Relaxed crystal structures

KAs (P212121), relaxed in PBE:
{"group": "P2_12_12_1", "cell": {"a": 6.554, "b": 6.793, "c": 11.748}, "sites": [["K", "4a", 0.0999, 0.106, 0.4184], ["K", "4a", 0.166, 0.3548, 0.7898], ["As", "4a", 0.0929, 0.5652, 0.5335], ["As", "4a", 0.1675, 0.1799, 0.1115]]}

Cs2KAs (P63/mmc), relaxed in PBE:
{"group": "P6_3/mmc", "cell": {"a": 6.021, "c": 11.763}, "sites": [["As", "2c", "1/3", "2/3", 0.25], ["K", "2b", 0, 0, 0.25], ["Cs", "4f", "1/3", "2/3", 0.5844]]}

Cs2KAs (P4/mmm), relaxed in PBE:
{"group": "P4/mmm", "cell": {"a": 7.259, "c": 6.513}, "sites": [["As", "1a", 0, 0, 0], ["K", "1b", 0, 0, 0.5], ["Cs", "2f", 0, 0.5, 0]]}

Cs2KAs (P63/mmc), relaxed in PBE:
{"group": "P6_3/mmc", "cell": {"a": 6.508, "c": 13.129}, "sites": [["Cs", "4f", "1/3", "2/3", 0.048], ["K", "2b", 0, 0, 0.25], ["As", "2a", 0, 0, 0]]}

K3As7 (R3m), relaxed in PBE:
{"group": "R3m", "cell": {"a": 12.077, "c": 8.544}, "sites": [["As", "3a", 0, 0, 0.598], ["As", "9b", -0.1052, 0.1052, 0.4695], ["As", "9b", -0.0699, 0.0699, 0.2051], ["K", "9b", 0.1852, -0.1852, 0.5078]]}

K3As7 (P-3), relaxed in PBE:
{"group": "P-3", "cell": {"a": 9.567, "c": 9.165}, "sites": [["As", "2d", "1/3", "2/3", 0.4384], ["As", "6g", 0.5745, 0.6918, 0.319], ["As", "6g", 0.4948, 0.6859, 0.0712], ["K", "6g", 0.7199, 0.0902, 0.289]]}

K3Bi4As3 (P-3), relaxed in PBE:
{"group": "P-3", "cell": {"a": 9.792, "c": 10.188}, "sites": [["Bi", "2d", "1/3", "2/3", 0.4455], ["As", "6g", 0.5929, 0.6817, 0.3273], ["Bi", "6g", 0.5264, 0.687, 0.0725], ["K", "6g", 0.7197, 0.069, 0.3096]]}

Cs2KAs (P213), relaxed in PBE:
{"group": "P2_13", "cell": {"a": 8.961}, "sites": [["As", "4a", 0.0368, 0.0368, 0.0368], ["Cs", "4a", 0.2705, 0.2705, 0.2705], ["K", "4a", 0.5766, 0.5766, 0.5766], ["Cs", "4a", 0.7953, 0.7953, 0.7953]]}

K3Bi4As3 (P-3), relaxed in PBE:
{"group": "P-3", "cell": {"a": 10.106, "c": 9.907}, "sites": [["Bi", "2d", "1/3", "2/3", 0.4907], ["Bi", "6g", 0.6053, 0.6964, 0.3372], ["As", "6g", 0.4867, 0.6866, 0.0897], ["K", "6g", 0.7024, 0.0764, 0.2319]]}

K6Sb7As7 (P3), relaxed in PBE:
{"group": "P3", "cell": {"a": 9.995, "c": 9.635}, "sites": [["As", "1b", "1/3", "2/3", 0.416], ["As", "3d", 0.5601, 0.6787, 0.3028], ["As", "3d", 0.4847, 0.6766, 0.0661], ["K", "3d", 0.7152, 0.0647, 0.2822], ["Sb", "1c", "2/3", "1/3", 0.5288], ["Sb", "3d", 0.3931, 0.2892, 0.6606], ["Sb", "3d", 0.4854, 0.3028, 0.934], ["K", "3d", 0.2985, 0.9033, 0.7025]]}

K3Sb4As3 (P-3), relaxed in PBE:
{"group": "P-3", "cell": {"a": 10.156, "c": 9.644}, "sites": [["Sb", "2d", "1/3", "2/3", 0.4572], ["Sb", "6g", 0.5908, 0.6963, 0.3135], ["As", "6g", 0.4851, 0.6854, 0.0656], ["K", "6g", 0.7107, 0.0864, 0.2686]]}
